Relaxed structures: P-3m1 MgO2H2(0001) on Fm-3m K2S(111)

3 cells of MgO2H2(0001) on 1 of K2S(111), with [01-10] along [10-1]; the film is strained by −3.6% and −3.6% in the plane and +1.4% along its normal. The learned potential PET-MAD placed the film on the substrate, for up to three pairs of terminations. DFT then relaxed up to 6 Å on each side of the interface, with the rest of the substrate held and the rest of the film rigid, and the same atoms of each slab alone.

The interface (24 H, 10 K, 12 Mg, 24 O and 5 S atoms), relaxed in r2SCAN+rVV10:
75
Lattice="5.2082 0 0 -2.6041 4.5104 0 0 0 51.2" pbc="T T F"
K 2.608 1.509 6.542
S 0.006 3.012 7.594
K 0.011 0.009 8.674
K -0.004 3.005 10.794
S 0 0 11.836
K 2.604 1.503 12.899
K 0 0 15.026
S 2.604 1.503 16.089
K 0 3.007 17.152
K 2.604 1.503 19.278
S 0 3.007 20.341
K 2.604 4.509 21.367
K -0.001 2.995 23.512
S 2.603 4.498 24.513
K 2.602 1.49 25.429
H -0.447 1.222 26.727
H 1.747 3.488 26.729
H -1.309 4.257 26.727
O -0.834 1.455 27.584
O 1.739 3.034 27.584
O -0.914 4.474 27.584
Mg 2.601 1.484 28.58
Mg -0.003 2.987 28.643
Mg 2.601 4.491 28.793
O 0.898 1.507 29.742
O 3.473 2.947 29.742
O 0.829 4.508 29.743
H 3.218 0.132 30.669
H 1.121 1.626 30.669
H 3.462 2.695 30.669
H -0.657 1.395 31.336
H 1.703 3.218 31.337
H -1.055 4.351 31.337
O 4.338 1.484 32.27
O 1.733 2.988 32.27
O -0.871 4.491 32.27
Mg 2.601 1.484 33.335
Mg -0.003 2.987 33.335
Mg 2.601 4.491 33.335
O 0.864 1.484 34.401
O 3.468 2.987 34.401
O 0.864 4.491 34.401
H 0.868 1.482 35.364
H 3.472 2.986 35.364
H 0.868 4.489 35.364
H 4.34 1.484 35.946
H 1.736 2.987 35.946
H -0.868 4.49 35.946
O 4.338 1.484 36.909
O 1.733 2.988 36.909
O -0.871 4.491 36.909
Mg 2.601 1.484 37.975
Mg -0.003 2.987 37.975
Mg 2.601 4.491 37.975
O 0.864 1.484 39.041
O 3.468 2.987 39.041
O 0.864 4.491 39.041
H 0.868 1.482 40.004
H 3.472 2.986 40.004
H 0.868 4.489 40.004
H 4.336 1.483 40.626
H 1.732 2.986 40.626
H -0.872 4.49 40.626
O 4.339 1.482 41.583
O 1.734 2.986 41.583
O -0.87 4.489 41.583
Mg 2.601 1.482 42.656
Mg -0.003 2.986 42.656
Mg 2.601 4.489 42.656
O 0.864 1.482 43.709
O 3.468 2.985 43.709
O 0.864 4.489 43.709
H 0.877 1.477 44.661
H 3.481 2.98 44.661
H 0.877 4.484 44.661

The strained slab of P-3m1 MgO2H2(0001) alone (24 H, 12 Mg and 24 O atoms), relaxed in r2SCAN+rVV10:
60
Lattice="5.2082 0 0 -2.6041 4.5104 0 0 0 32" pbc="T T F"
H -0.734 1.48 6.998
H 1.677 3.093 6.997
H -0.924 4.375 6.997
O -0.841 1.482 7.945
O 1.723 3.008 7.945
O -0.881 4.465 7.945
Mg 2.604 1.481 8.926
Mg 0 2.985 9.044
Mg 2.604 4.488 9.043
O 0.891 1.481 10.077
O 3.461 2.965 10.077
O 0.857 4.508 10.077
H 3.358 0.182 11.014
H 1.101 1.48 11.014
H 3.352 2.785 11.014
H -0.665 1.485 11.668
H 1.632 3.161 11.668
H -0.968 4.312 11.668
O 4.339 1.483 12.607
O 1.735 2.986 12.607
O -0.869 4.489 12.607
Mg 2.603 1.482 13.673
Mg -0.001 2.986 13.673
Mg 2.603 4.489 13.673
O 0.866 1.482 14.739
O 3.47 2.986 14.739
O 0.866 4.489 14.739
H 0.87 1.481 15.702
H 3.474 2.984 15.702
H 0.87 4.488 15.702
H 4.342 1.482 16.284
H 1.738 2.986 16.284
H -0.866 4.489 16.284
O 4.339 1.483 17.247
O 1.735 2.986 17.247
O -0.869 4.489 17.247
Mg 2.603 1.482 18.312
Mg -0.001 2.986 18.312
Mg 2.603 4.489 18.312
O 0.866 1.482 19.378
O 3.47 2.986 19.378
O 0.866 4.489 19.378
H 0.87 1.481 20.342
H 3.474 2.984 20.342
H 0.87 4.488 20.342
H 4.338 1.481 20.964
H 1.734 2.985 20.964
H -0.871 4.488 20.964
O 4.34 1.48 21.921
O 1.736 2.984 21.921
O -0.868 4.487 21.921
Mg 2.603 1.481 22.994
Mg -0.001 2.984 22.994
Mg 2.603 4.488 22.994
O 0.866 1.48 24.047
O 3.47 2.984 24.047
O 0.866 4.487 24.047
H 0.879 1.475 24.999
H 3.483 2.979 24.999
H 0.879 4.482 24.999
